Relaxed surfaces of NaCl15O8Rb16K16 (P2)

Miller indices refer to the conventional cell with roughly a = 10.0 Å, b = 17.1 Å, c = 10.0 Å, beta = 90.0°. A slab's termination, or an adsorbate's site, needn't be the most stable one. Unless it was free, the lattice is the bulk crystal's, which may come from another functional.

A (010) slab (15 Cl, 16 K, 1 Na, 8 O and 16 Rb atoms), relaxed in r2SCAN+rVV10 with the first 16 atoms held:
56
Lattice="10.0385 0 0 0.0003 10.0745 0 0 0 29.9054" pbc="T T F"
Cl 5.019 0 13.076
Cl 0 5.037 13.14
Cl 5.019 5.037 13.07
Na 0 0 13.231
Rb 2.665 2.675 13.371
Rb 7.376 2.677 13.371
Rb 2.662 7.397 13.371
Rb 7.374 7.4 13.371
Rb 5.019 0 16.501
Rb 0 5.037 16.505
Rb 5.019 5.037 16.543
Rb 0 0 16.709
Cl 2.584 2.531 16.783
Cl 7.511 2.586 16.78
Cl 2.528 7.488 16.78
Cl 7.455 7.543 16.783
Rb 2.468 2.566 7.986
Rb 7.572 2.567 7.986
Rb 2.467 7.508 7.986
Rb 7.571 7.509 7.986
Cl 0 0 8.182
Cl 0 5.037 8.249
Cl 5.019 5.037 8.193
Cl 5.019 0 8.31
K 2.259 0 10.439
K 7.779 0 10.439
O 2.521 2.544 10.629
O 7.519 2.544 10.628
K 2.982 5.037 10.591
K 7.056 5.038 10.591
O 2.52 7.53 10.628
O 7.518 7.531 10.629
K 5.02 2.074 10.677
K 0.001 3.011 10.713
K 0 7.063 10.713
K 5.019 8.001 10.677
O 5.019 0 19.218
K 5.477 2.52 19.2
K 2.51 4.567 19.199
O 0 5.037 19.225
O 5.019 5.037 19.22
K 7.529 5.507 19.199
K 4.562 7.555 19.2
O 0 0 19.313
K 2.521 0.495 19.251
K 9.545 2.531 19.255
K 0.494 7.544 19.255
K 7.518 9.58 19.251
Cl 2.506 2.536 21.628
Cl 7.507 2.515 21.633
Cl 7.532 7.538 21.628
Cl 2.532 7.56 21.633
Rb 0 0 21.93
Rb 5.019 0 21.865
Rb 0 5.037 21.869
Rb 5.019 5.037 21.858
